Relaxed structures from a DFT study of an O vacancy in a stack of amorphous Al2O3 between Pt(111) electrodes

They can include metastable forms and reference structures, such as a clean host or a free molecule. Learned potentials proposed many of the starting structures, and made any amorphous part.

A periodic cell (Al58O87Pt75), relaxed in HSE06:
220
Lattice="10.0476 0 0 0.3865 10.0402 0 0.6893 0.0438 27.5804" pbc="T T T"
Pt 5.09 0.405 0.003
Pt 5.88 3.004 0.032
Pt 6.673 5.729 0.019
Pt 2.114 7.167 0.03
Pt 2.809 9.829 0.049
Pt 1.354 4.462 0.107
Pt 4.776 7.778 0.145
Pt 10.243 9.168 0.118
Pt 7.907 1.11 0.171
Pt 0.545 1.768 0.224
Pt 3.15 2.469 0.195
Pt 8.257 5.374 2.176
Pt 7.559 2.692 2.32
Pt 5.539 4.637 2.272
Pt 0.855 6.077 2.321
Pt 6.211 7.322 2.297
Pt 8.911 8.043 2.253
Pt 7.017 10.002 2.287
Pt 4.837 1.999 2.4
Pt 10.201 3.351 2.418
Pt 3.507 6.656 2.38
Pt 1.639 8.72 2.448
Pt 4.346 9.375 2.438
Pt 9.407 0.637 2.475
Pt 2.827 3.975 2.475
Pt 2.087 1.315 2.561
Pt 7.736 6.909 4.429
Pt 7.067 4.207 4.494
Pt 9.703 4.933 4.529
Pt 5.005 6.26 4.537
Pt 6.391 1.538 4.622
Pt 4.353 3.573 4.643
Pt 2.292 5.648 4.583
Pt 10.444 7.641 4.603
Pt 5.902 8.937 4.617
Pt 8.634 9.571 4.596
Pt 9.126 2.205 4.674
Pt 3.128 8.318 4.718
Pt 0.961 0.233 4.824
Pt 3.645 0.919 4.767
Pt 1.693 2.908 4.835
Pt 6.539 5.851 6.646
Pt 9.238 6.541 6.725
Pt 7.845 1.135 6.844
Pt 5.843 3.121 6.82
Pt 8.538 3.763 6.763
Pt 3.819 5.224 6.771
Pt 7.399 8.568 6.777
Pt 1.144 4.56 6.871
Pt 1.886 7.215 6.926
Pt 4.701 7.898 6.874
Pt 10.199 9.253 6.936
Pt 5.103 0.464 6.989
Pt 0.633 1.846 7.128
Pt 3.284 2.446 7.162
Pt 2.864 9.838 7.241
Pt 8.042 5.402 8.904
Pt 5.379 4.745 8.98
Pt 6.2 7.413 9.029
Pt 8.861 8.213 9.009
Pt 2.675 4.213 9.122
Pt 3.504 6.825 9.072
Pt 6.556 0.122 9.235
Pt 9.162 0.875 9.177
Pt 7.229 2.759 9.16
Pt 9.896 3.505 9.18
Pt 0.71 6.215 9.167
Pt 1.469 8.961 9.403
Pt 4.555 2.144 9.499
Pt 4.111 9.522 9.503
Pt 1.806 1.641 9.635
O 6.57 7.249 11.032
Al 3.511 5.479 11.214
Al 9.243 4.634 11.323
O 10.232 6.127 11.267
Al 6.447 8.964 11.297
O 1.237 8.896 11.415
O 4.929 2.195 11.54
O 2.016 1.531 11.698
O 4.763 9.38 11.774
O 7.537 4.653 11.898
O 5.098 4.98 11.957
Al 6.363 3.251 12.073
O 3.001 6.984 12.114
Al 1.26 7.25 12.064
O 2.705 4.247 12.234
O 7.668 2.049 12.439
O 10.012 3.497 12.413
Al 6.514 6.151 12.399
Al 0.996 0.253 12.561
Al 3.913 1.029 12.561
O 7.554 9.142 12.652
Al 1.597 3.15 13.102
Al 3.989 8.183 13.087
Al 4.156 4.062 13.271
O 9.846 9.762 13.311
Al 7.091 0.693 13.409
O 3.032 9.901 13.448
O 5.423 7.163 13.475
Al 8.876 8.142 13.526
Al 8.993 2.57 13.576
O 7.975 6.55 13.555
O 0.635 7.402 13.731
O 5.698 3.361 13.798
O 5.405 0.812 13.853
O 3.306 2.326 13.907
O 0.718 1.682 13.952
O 3.859 5.192 14.534
O 8.736 3.868 14.734
O 1.436 4.072 14.746
O 8.085 1.348 14.8
O 3.416 7.764 14.813
Al 7.94 5.425 14.932
Al 2.229 0.906 15.016
Al 5.059 2.159 15.05
Al 9.385 0.082 15.123
Al 1.704 7.931 15.078
Al 4.902 6.642 15.174
O 8.633 8.675 15.22
O 1.418 9.61 15.423
O 6.348 5.48 15.702
Al 2.816 4.579 15.823
Al 10.131 4.18 15.941
O 3.963 0.824 15.975
O 9.222 5.79 16.102
O 5.86 8.092 16.107
O 6.31 2.731 16.427
O 4.011 3.329 16.436
Al 7.493 8.658 16.526
O 1.812 1.641 16.698
O 1.384 7.271 16.721
Al 7.877 1.951 16.815
O 4.022 5.882 16.776
O 9.097 0.541 16.852
Al 5.483 4.414 16.863
Al 5.013 9.478 16.886
O 9.432 2.977 17.148
O 1.517 4.546 17.098
Al 9.808 6.838 17.333
O 6.761 10.036 17.371
Al 3.365 1.971 17.497
Al 10.376 1.479 17.56
Al 2.943 6.983 17.594
O 3.714 8.556 17.732
O 8.554 8.021 17.807
O 4.328 0.571 18.512
O 5.788 4.811 18.622
O 7.603 1.945 18.692
Al 1.339 4.739 18.819
O 9.907 5.856 18.764
Al 6.144 0.922 19.019
O 2.957 2.749 19.015
O 2.482 6.094 19.049
O 10.357 1.191 19.3
Al 3.892 9.162 19.446
Al 8.127 8.416 19.496
Al 9.071 2.507 19.804
Al 5.754 6.226 19.82
O 7.418 6.819 19.835
O 4.537 7.466 19.947
Al 6.322 3.717 19.953
O 2.183 8.671 19.954
O 10.584 3.746 20.07
O 8.046 3.999 20.112
Al 8.798 5.592 20.105
O 5.432 2.239 20.17
O 7.033 9.686 20.193
O 9.41 9.086 20.433
Al 3.644 2.006 20.457
Al 0.913 9.852 20.477
Al 2.77 6.973 20.578
O 3.607 0.212 20.937
O 5.78 5.011 21.158
O 8.639 1.613 21.29
O 2.271 5.502 21.526
O 9.491 6.184 21.514
Al 7.749 0.077 21.655
Al 1.314 3.981 21.673
O 2.696 2.763 21.769
O 1.143 0.07 22.157
O 3.178 7.631 22.213
Al 3.164 9.376 22.279
O 10.049 3.426 22.776
O 8.643 8.849 22.836
Al 8.524 2.377 22.915
Al 6.174 5.187 22.9
Al 8.904 7.039 22.851
O 7.061 1.136 23.127
Al 2.922 6.026 23.141
O 7.137 6.698 23.206
O 7.438 3.927 23.366
Al 3.103 2.86 23.516
O 4.739 2.634 23.673
O 4.63 5.582 23.75
O 2.19 4.409 23.769
Al 1.098 0.509 23.973
O 9.388 1.181 24.035
O 3.339 9.849 23.973
O 9.878 6.648 24.208
Al 5.99 1.774 24.429
O 1.781 2.086 24.45
Al 10.791 3.551 24.392
Al 9.092 9.602 24.394
O 2.598 6.836 24.717
O 10.794 9.123 24.811
Al 6.916 7.384 24.865
Al 7.799 4.207 25.12
O 5.201 7.853 25.09
Al 0.983 7.388 25.25
Al 4.191 6.355 25.404
O 7.996 8.662 25.415
Al 4.394 9.473 25.363
O 5.401 0.49 25.483
O 9.484 3.87 25.473
O 6.824 2.839 25.606
O 7.151 5.778 25.568
Pt 4.605 5.174 27.549
Pt 10.223 6.581 27.505
Pt 8.237 8.529 27.507
Pt 9.435 3.894 27.573

A periodic cell (Al58O86Pt75), relaxed in HSE06:
219
Lattice="10.0476 0 0 0.3865 10.0402 0 0.6893 0.0438 27.5804" pbc="T T T"
Pt 10.205 9.259 0.036
Pt 7.864 1.167 0.099
Pt 5.857 3.139 0.065
Pt 8.752 3.905 0.077
Pt 6.727 5.893 0.113
Pt 2.097 7.248 0.15
Pt 4.794 7.883 0.143
Pt 2.779 9.903 0.123
Pt 0.52 1.85 0.204
Pt 3.133 2.567 0.226
Pt 1.355 4.582 0.164
Pt 8.832 8.124 2.139
Pt 6.543 0.015 2.182
Pt 7.538 2.718 2.318
Pt 5.55 4.737 2.319
Pt 8.28 5.413 2.289
Pt 6.168 7.415 2.342
Pt 9.366 0.691 2.414
Pt 4.819 2.081 2.404
Pt 10.208 3.377 2.431
Pt 0.815 6.129 2.372
Pt 3.483 6.722 2.444
Pt 2.832 4.056 2.492
Pt 1.556 8.786 2.452
Pt 4.276 9.424 2.478
Pt 2.07 1.379 2.552
Pt 7.746 6.928 4.44
Pt 7.092 4.188 4.53
Pt 8.601 9.555 4.489
Pt 6.385 1.517 4.597
Pt 4.375 3.594 4.643
Pt 9.735 4.89 4.574
Pt 5.025 6.278 4.583
Pt 10.427 7.617 4.589
Pt 5.871 8.958 4.639
Pt 9.119 2.172 4.651
Pt 2.311 5.63 4.657
Pt 0.953 0.224 4.778
Pt 3.637 0.919 4.767
Pt 1.709 2.902 4.834
Pt 3.112 8.298 4.779
Pt 6.595 5.751 6.681
Pt 9.277 6.424 6.745
Pt 7.88 1.03 6.8
Pt 5.888 3.045 6.808
Pt 8.606 3.648 6.788
Pt 3.882 5.121 6.844
Pt 7.437 8.472 6.753
Pt 1.207 4.47 6.921
Pt 4.733 7.79 6.931
Pt 10.204 9.128 6.867
Pt 5.127 0.396 6.987
Pt 1.938 7.126 6.972
Pt 0.654 1.739 7.087
Pt 3.299 2.382 7.099
Pt 2.877 9.752 7.214
Pt 8.137 5.203 8.966
Pt 6.269 7.161 9.038
Pt 8.945 8.01 8.989
Pt 9.254 0.665 9.118
Pt 7.311 2.575 9.127
Pt 5.444 4.534 9.051
Pt 10.007 3.301 9.223
Pt 2.727 4.011 9.238
Pt 0.781 5.991 9.191
Pt 3.57 6.585 9.15
Pt 7.03 9.96 9.161
Pt 4.585 1.929 9.419
Pt 1.586 8.707 9.368
Pt 4.249 9.274 9.438
Pt 1.901 1.375 9.559
O 6.633 6.946 11.064
Al 6.58 8.684 11.199
Al 9.36 4.487 11.301
Al 3.572 5.132 11.329
O 10.356 5.95 11.32
Al 6.368 3.17 11.398
O 1.417 8.657 11.379
O 4.882 2.078 11.517
O 2.251 1.173 11.553
O 4.87 9.095 11.623
O 5.224 4.643 12.048
O 7.535 1.995 12.101
O 7.689 4.438 12.13
O 3.115 6.69 12.136
Al 1.39 7.058 12.107
Al 3.99 0.747 12.398
O 7.843 8.952 12.386
Al 1.218 0.058 12.503
O 2.776 3.97 12.472
Al 6.637 5.959 12.508
O 9.982 3.391 12.563
Al 7.342 0.54 13.062
Al 4.088 7.948 13.058
O 10.066 9.654 13.186
Al 4.319 3.596 13.328
Al 8.428 2.934 13.398
Al 1.484 3.134 13.378
O 3.218 9.621 13.386
O 5.511 6.941 13.519
Al 9.057 8.086 13.487
O 5.65 0.4 13.565
O 8.111 6.51 13.608
O 0.75 7.281 13.772
O 1.11 1.482 14.019
O 3.634 1.962 13.979
O 5.878 3.045 14.1
O 8.272 1.379 14.355
O 4.222 4.763 14.709
O 3.467 7.509 14.753
Al 9.607 0.251 14.888
Al 5.26 1.476 14.873
O 8.762 3.871 14.888
O 1.563 4.04 14.947
Al 2.471 0.7 15.021
Al 8.136 5.499 15.041
Al 1.801 7.828 15.144
O 8.69 8.812 15.088
Al 4.988 6.543 15.267
O 1.544 9.517 15.426
Al 5.626 3.839 15.715
O 6.515 5.364 15.717
O 4.163 0.436 15.897
Al 2.988 4.541 16.047
Al 10.246 4.184 16.114
O 5.981 7.986 16.081
O 9.436 5.817 16.176
O 6.402 2.217 16.307
Al 7.627 8.565 16.426
O 9.207 0.681 16.646
O 4.151 3.264 16.661
O 3.963 5.954 16.747
O 2.02 1.506 16.832
Al 8.019 1.997 16.929
O 1.538 7.305 16.867
Al 5.166 9.286 17.03
O 9.525 3.017 17.314
O 1.633 4.498 17.308
Al 9.997 6.83 17.468
Al 10.493 1.466 17.554
Al 3.421 2.093 17.727
O 8.678 7.961 17.704
Al 3.045 6.96 17.785
O 6.854 9.611 17.758
O 3.949 8.48 18.008
O 4.391 0.782 18.588
O 7.671 1.878 18.696
O 9.961 5.953 18.928
Al 1.703 4.487 19.084
Al 6.112 1.164 19.199
O 2.885 2.969 19.199
Al 7.891 8.684 19.162
O 10.373 1.282 19.299
O 2.668 6.057 19.267
Al 3.974 9.263 19.644
Al 9.043 2.652 19.779
Al 8.565 5.797 19.929
O 7.308 7.101 19.901
O 7.854 4.165 20.002
O 2.201 8.747 19.979
O 10.466 3.832 20.221
O 9.329 9.229 20.154
O 5.466 2.491 20.329
O 6.92 9.843 20.295
Al 0.905 9.916 20.415
O 4.585 7.748 20.464
Al 3.672 2.212 20.656
Al 2.757 7.089 20.747
O 3.552 0.397 21.024
Al 6.461 3.8 21.032
Al 6.009 6.993 21.177
O 8.475 1.757 21.29
Al 7.906 0.077 21.384
O 9.184 6.086 21.545
O 5.623 5.29 21.562
O 1.855 5.798 21.698
Al 10.447 4.794 21.755
O 2.993 2.99 21.976
O 1.028 0.22 22.119
Al 3.038 9.548 22.337
O 2.949 7.807 22.387
O 6.952 3.582 22.73
Al 8.768 7.328 22.734
O 6.889 7.482 22.688
O 8.852 9.115 22.688
O 9.691 3.708 22.907
Al 8.344 2.444 22.97
Al 2.531 6.244 23.338
Al 5.629 4.756 23.433
O 7.068 1.115 23.578
Al 2.992 3.217 23.658
O 4.225 5.792 23.893
Al 0.976 0.674 23.993
O 4.726 3.21 24.017
O 1.919 4.633 23.99
O 9.753 6.809 24.034
O 3.175 10.031 24.023
O 9.381 1.463 24.057
Al 8.787 9.952 24.309
Al 10.58 3.607 24.444
O 1.707 2.254 24.476
O 6.783 5.715 24.533
Al 6.611 7.53 24.504
Al 5.928 2.027 24.605
O 10.522 9.36 24.832
O 2.312 7.131 24.89
O 4.997 8.045 25.046
Al 10.694 7.633 25.246
O 7.801 8.672 25.18
Al 4.232 9.658 25.401
O 5.165 0.764 25.535
Al 3.927 6.613 25.505
O 6.86 3.153 25.587
O 9.389 4.131 25.583
Al 7.716 4.702 25.658
Pt 8.184 8.582 27.312
Pt 10.163 6.661 27.503
Pt 5.79 0.551 27.563
Pt 4.639 5.302 27.56

A periodic cell (Al58O86Pt75), relaxed in HSE06:
219
Lattice="10.0476 0 0 0.3865 10.0402 0 0.6893 0.0438 27.5804" pbc="T T T"
Pt 5.058 0.412 0.004
Pt 5.853 3.006 0.03
Pt 6.644 5.731 0.018
Pt 2.087 7.169 0.034
Pt 2.781 9.832 0.049
Pt 1.326 4.463 0.105
Pt 10.214 9.17 0.118
Pt 7.881 1.11 0.17
Pt 0.521 1.771 0.221
Pt 3.126 2.473 0.193
Pt 4.742 7.783 0.157
Pt 8.24 5.375 2.175
Pt 7.548 2.693 2.318
Pt 5.523 4.638 2.27
Pt 0.839 6.075 2.323
Pt 6.203 7.323 2.297
Pt 8.904 8.043 2.254
Pt 7.012 10 2.29
Pt 4.828 1.998 2.395
Pt 10.188 3.35 2.417
Pt 3.493 6.654 2.386
Pt 4.338 9.377 2.442
Pt 9.4 0.636 2.475
Pt 2.813 3.975 2.472
Pt 1.631 8.72 2.45
Pt 2.079 1.316 2.56
Pt 7.737 6.908 4.429
Pt 7.063 4.206 4.49
Pt 9.698 4.929 4.529
Pt 5.004 6.257 4.539
Pt 6.391 1.534 4.622
Pt 4.35 3.572 4.638
Pt 2.289 5.643 4.586
Pt 10.447 7.638 4.606
Pt 5.906 8.933 4.617
Pt 8.639 9.567 4.6
Pt 9.124 2.2 4.672
Pt 3.133 8.314 4.724
Pt 0.966 0.23 4.825
Pt 3.648 0.916 4.766
Pt 1.689 2.905 4.833
Pt 6.546 5.844 6.645
Pt 9.246 6.533 6.726
Pt 7.85 1.128 6.845
Pt 5.847 3.116 6.814
Pt 8.544 3.756 6.76
Pt 3.823 5.217 6.773
Pt 7.407 8.561 6.777
Pt 1.15 4.551 6.872
Pt 1.894 7.206 6.93
Pt 4.71 7.888 6.878
Pt 10.209 9.246 6.938
Pt 5.109 0.457 6.988
Pt 0.639 1.836 7.128
Pt 3.288 2.439 7.155
Pt 2.874 9.829 7.247
Pt 8.053 5.39 8.904
Pt 5.39 4.731 8.979
Pt 6.209 7.401 9.029
Pt 8.872 8.2 9.008
Pt 2.687 4.196 9.122
Pt 3.515 6.81 9.078
Pt 6.567 0.11 9.232
Pt 9.173 0.862 9.177
Pt 7.242 2.749 9.157
Pt 9.91 3.493 9.18
Pt 0.722 6.203 9.17
Pt 1.479 8.945 9.407
Pt 4.572 2.126 9.492
Pt 4.123 9.505 9.506
Pt 1.82 1.623 9.635
O 6.596 7.232 11.032
Al 3.531 5.47 11.215
Al 9.27 4.619 11.323
O 10.253 6.116 11.274
Al 6.468 8.947 11.294
O 1.253 8.879 11.419
O 4.949 2.177 11.53
O 2.047 1.506 11.695
O 4.782 9.36 11.774
O 7.564 4.638 11.897
O 5.121 4.966 11.949
Al 6.386 3.234 12.063
O 3.021 6.97 12.126
Al 1.28 7.236 12.076
O 2.729 4.234 12.235
O 7.696 2.038 12.434
O 10.039 3.486 12.418
Al 6.542 6.133 12.398
Al 1.019 0.237 12.563
Al 3.928 1.012 12.551
O 7.581 9.128 12.643
Al 1.623 3.141 13.111
Al 4.016 8.165 13.094
Al 4.183 4.05 13.266
O 9.87 9.746 13.316
Al 7.12 0.679 13.403
O 5.449 7.137 13.472
Al 8.893 8.13 13.532
O 3.049 9.881 13.451
Al 9.017 2.564 13.579
O 8.001 6.534 13.565
O 0.66 7.39 13.747
O 5.431 0.79 13.843
O 5.721 3.343 13.787
O 3.335 2.313 13.903
O 0.751 1.669 13.953
O 3.892 5.181 14.533
O 8.774 3.861 14.746
O 1.471 4.064 14.748
O 8.12 1.346 14.79
O 3.453 7.754 14.829
Al 7.982 5.417 14.949
Al 2.247 0.888 15.021
Al 5.071 2.134 15.033
Al 9.399 0.065 15.124
Al 1.737 7.919 15.09
Al 4.944 6.612 15.175
O 8.624 8.682 15.217
O 1.433 9.597 15.437
O 6.389 5.442 15.723
Al 2.854 4.573 15.821
O 3.965 0.798 15.959
Al 10.176 4.18 15.955
O 9.267 5.787 16.118
O 5.884 8.062 16.067
O 6.327 2.668 16.392
O 4.039 3.311 16.431
Al 7.503 8.626 16.544
O 1.819 1.629 16.714
O 1.443 7.26 16.735
Al 7.918 1.971 16.79
O 4.082 5.86 16.791
Al 5.006 9.432 16.832
O 9.096 0.53 16.851
Al 5.536 4.37 16.904
O 9.459 2.972 17.146
O 1.566 4.54 17.098
Al 9.876 6.81 17.369
Al 3.349 2.016 17.509
O 6.683 9.929 17.464
Al 10.376 1.463 17.565
Al 2.997 6.961 17.609
O 8.6 8.009 17.803
O 3.762 8.552 17.759
O 4.228 0.705 18.546
O 7.61 1.909 18.652
O 10.025 5.853 18.794
Al 1.539 4.583 18.856
Al 6.115 0.958 19.021
O 2.867 2.942 18.994
O 2.59 6.061 19.068
O 10.362 1.209 19.305
Al 8.134 8.468 19.468
Al 3.867 9.23 19.452
Al 6.252 3.833 19.745
Al 9.033 2.527 19.791
O 7.468 6.86 19.852
O 2.164 8.692 19.936
O 7.994 4.032 20.003
Al 5.792 6.398 19.974
O 4.549 7.584 20.02
O 5.398 2.331 20.109
O 10.537 3.761 20.1
Al 8.875 5.562 20.076
O 7.011 9.717 20.199
Al 3.61 2.083 20.417
O 9.398 9.116 20.437
Al 0.901 9.876 20.482
Al 2.75 7.004 20.578
O 3.561 0.282 20.938
O 5.748 5.055 21.121
O 8.602 1.639 21.282
O 2.226 5.544 21.526
O 9.471 6.115 21.55
Al 7.723 0.094 21.656
O 2.659 2.816 21.743
Al 1.245 4.038 21.711
O 1.12 0.087 22.162
O 3.145 7.664 22.218
Al 3.147 9.411 22.283
O 9.995 3.432 22.798
Al 8.871 7.029 22.843
O 8.609 8.845 22.828
Al 8.483 2.382 22.914
Al 6.139 5.175 22.89
O 7.024 1.142 23.122
Al 2.884 6.051 23.137
O 7.097 6.695 23.192
O 7.394 3.929 23.367
Al 3.064 2.879 23.49
O 4.696 2.643 23.673
O 2.133 4.425 23.743
O 4.591 5.584 23.733
Al 1.066 0.518 23.976
O 9.352 1.177 24.031
O 3.314 9.866 23.98
O 9.836 6.664 24.215
Al 5.952 1.781 24.424
O 1.751 2.1 24.44
Al 10.752 3.555 24.402
Al 9.065 9.593 24.388
O 2.566 6.839 24.721
O 10.769 9.127 24.81
Al 6.886 7.386 24.854
Al 7.762 4.212 25.12
O 5.171 7.856 25.076
Al 0.951 7.392 25.254
Al 4.165 6.358 25.399
O 7.965 8.662 25.413
Al 4.369 9.476 25.364
O 5.376 0.493 25.482
O 9.446 3.876 25.482
O 6.79 2.842 25.603
O 7.119 5.785 25.566
Pt 4.579 5.179 27.543
Pt 10.197 6.583 27.507
Pt 8.203 8.531 27.507
Pt 9.404 3.89 27.576

A periodic cell (Al58O87Pt75), relaxed in HSE06:
220
Lattice="10.0476 0 0 0.3865 10.0402 0 0.6893 0.0438 27.5804" pbc="T T T"
Pt 5.134 0.367 0.01
Pt 8.784 3.829 0.009
Pt 6.737 5.707 0.016
Pt 5.918 2.979 0.058
Pt 1.387 4.451 0.133
Pt 2.158 7.148 0.067
Pt 4.851 7.746 0.114
Pt 10.277 9.151 0.116
Pt 2.841 9.81 0.079
Pt 7.933 1.082 0.18
Pt 0.579 1.752 0.237
Pt 3.189 2.449 0.22
Pt 8.266 5.364 2.185
Pt 8.909 8.033 2.24
Pt 7.574 2.672 2.336
Pt 5.559 4.617 2.282
Pt 0.861 6.07 2.34
Pt 6.207 7.309 2.294
Pt 7.019 9.985 2.283
Pt 4.847 1.979 2.427
Pt 10.218 3.345 2.43
Pt 3.521 6.646 2.393
Pt 4.351 9.35 2.449
Pt 9.423 0.633 2.481
Pt 2.847 3.966 2.498
Pt 1.637 8.711 2.458
Pt 2.105 1.302 2.578
Pt 7.732 6.902 4.428
Pt 7.074 4.194 4.51
Pt 9.71 4.928 4.545
Pt 5.01 6.248 4.543
Pt 6.399 1.527 4.636
Pt 2.3 5.637 4.61
Pt 10.438 7.632 4.606
Pt 5.903 8.93 4.619
Pt 8.633 9.566 4.588
Pt 9.136 2.202 4.684
Pt 4.365 3.56 4.666
Pt 3.128 8.305 4.73
Pt 0.962 0.224 4.829
Pt 3.649 0.906 4.791
Pt 1.703 2.901 4.851
Pt 6.55 5.839 6.656
Pt 9.243 6.527 6.737
Pt 5.853 3.106 6.843
Pt 8.548 3.754 6.779
Pt 3.834 5.209 6.789
Pt 7.408 8.559 6.777
Pt 7.856 1.126 6.852
Pt 1.155 4.548 6.895
Pt 1.89 7.204 6.938
Pt 4.712 7.887 6.881
Pt 10.195 9.238 6.933
Pt 5.112 0.453 7.003
Pt 0.635 1.836 7.135
Pt 3.288 2.435 7.18
Pt 2.863 9.824 7.242
Pt 8.053 5.386 8.922
Pt 5.394 4.734 8.999
Pt 6.212 7.398 9.037
Pt 8.873 8.196 9.016
Pt 2.689 4.201 9.145
Pt 3.515 6.81 9.083
Pt 6.571 0.107 9.24
Pt 9.18 0.859 9.186
Pt 7.245 2.746 9.179
Pt 9.91 3.491 9.203
Pt 0.722 6.196 9.183
Pt 1.484 8.942 9.406
Pt 4.57 2.132 9.509
Pt 4.126 9.507 9.5
Pt 1.826 1.624 9.638
O 6.586 7.238 11.043
Al 3.517 5.469 11.227
Al 9.258 4.628 11.339
O 10.239 6.124 11.286
Al 6.454 8.954 11.301
O 1.243 8.884 11.421
O 4.94 2.185 11.551
O 2.042 1.505 11.696
O 4.771 9.371 11.785
O 7.552 4.647 11.915
O 5.108 4.965 11.964
Al 6.374 3.246 12.078
O 3.009 6.976 12.123
Al 1.27 7.243 12.082
O 2.708 4.247 12.261
Al 6.53 6.14 12.411
O 7.684 2.053 12.454
O 10.025 3.507 12.451
Al 1.008 0.246 12.559
Al 3.905 1.024 12.556
O 7.568 9.14 12.648
Al 4 8.175 13.089
Al 1.603 3.172 13.157
Al 4.169 4.052 13.28
O 9.859 9.765 13.315
Al 7.105 0.689 13.412
O 5.432 7.148 13.472
Al 8.884 8.138 13.526
O 3.035 9.895 13.458
Al 8.998 2.583 13.606
O 7.993 6.542 13.577
O 5.711 3.353 13.808
O 0.646 7.401 13.752
O 5.419 0.803 13.864
O 3.315 2.329 13.918
O 0.738 1.684 13.972
O 3.875 5.178 14.548
O 8.097 1.355 14.81
O 8.76 3.868 14.786
O 1.444 4.087 14.798
O 3.43 7.759 14.812
Al 2.224 0.894 15.018
Al 5.068 2.15 15.048
Al 7.975 5.432 14.969
Al 9.388 0.072 15.123
Al 1.723 7.916 15.105
Al 4.911 6.632 15.171
O 8.61 8.69 15.206
O 1.419 9.596 15.441
O 6.368 5.478 15.716
Al 2.833 4.585 15.852
O 3.947 0.811 15.965
Al 10.158 4.185 16.02
O 5.846 8.078 16.071
O 9.245 5.785 16.166
O 6.319 2.727 16.438
O 4.025 3.317 16.452
Al 7.465 8.659 16.508
O 1.809 1.625 16.722
O 1.423 7.248 16.749
O 9.088 0.52 16.85
Al 7.9 1.965 16.801
O 4.031 5.866 16.783
Al 4.975 9.44 16.848
Al 5.498 4.417 16.869
O 9.449 2.956 17.18
O 1.561 4.513 17.177
Al 9.838 6.857 17.388
O 6.678 10 17.384
Al 3.368 1.958 17.48
Al 10.367 1.438 17.567
Al 2.949 6.921 17.662
O 3.726 8.522 17.745
O 8.518 8.038 17.779
O 4.24 0.641 18.522
O 5.778 4.842 18.633
O 7.633 1.885 18.664
Al 1.783 4.35 18.924
O 9.941 6.089 18.89
Al 6.142 0.922 18.989
O 2.922 2.869 18.993
O 2.622 5.952 19.128
O 10.384 1.184 19.312
Al 3.884 9.155 19.445
Al 8.136 8.422 19.467
Al 9.065 2.502 19.782
Al 5.745 6.246 19.85
O 7.415 6.843 19.896
O 2.171 8.624 19.927
Al 6.286 3.743 19.963
O 8.013 3.995 20.035
Al 8.756 5.591 19.995
O 4.549 7.492 19.956
O 5.428 2.246 20.102
O 10.532 3.803 20.072
O 7.033 9.689 20.17
O 9.415 9.067 20.432
Al 3.655 1.999 20.458
Al 0.926 9.827 20.479
Al 2.768 6.976 20.603
O 3.608 0.187 20.919
O 5.763 5.013 21.177
O 8.607 1.629 21.284
Al 7.73 0.074 21.64
O 2.065 5.646 21.621
O 9.402 5.879 21.588
O 2.86 2.778 21.742
Al 10.705 4.574 21.697
O 1.546 10.064 22.15
O 3.254 7.629 22.222
Al 3.202 9.373 22.296
O 9.95 3.478 22.848
Al 8.864 6.994 22.842
O 8.628 8.804 22.796
Al 8.479 2.357 22.929
Al 6.132 5.15 22.937
O 7.022 1.112 23.124
Al 2.886 6.047 23.194
O 7.124 6.664 23.216
Al 3.094 2.925 23.439
O 7.391 3.895 23.391
O 4.716 2.712 23.818
O 4.609 5.6 23.773
Al 1.099 0.505 23.95
O 2.19 4.457 23.866
O 9.371 1.152 23.995
O 3.346 9.834 23.99
O 9.96 6.624 24.1
O 1.776 2.083 24.386
Al 0.766 3.545 24.408
Al 9.085 9.576 24.357
Al 5.965 1.773 24.456
O 2.61 6.894 24.758
O 10.782 9.116 24.792
Al 6.904 7.351 24.885
Al 7.808 4.165 25.141
Al 0.969 7.388 25.24
O 5.204 7.834 25.151
Al 4.178 6.335 25.438
O 8.018 8.614 25.385
Al 4.39 9.466 25.381
O 5.413 0.459 25.496
O 9.5 3.854 25.5
O 6.876 2.776 25.636
O 7.171 5.744 25.568
Pt 10.26 6.565 27.488
Pt 8.295 8.497 27.485
Pt 4.643 5.153 27.574
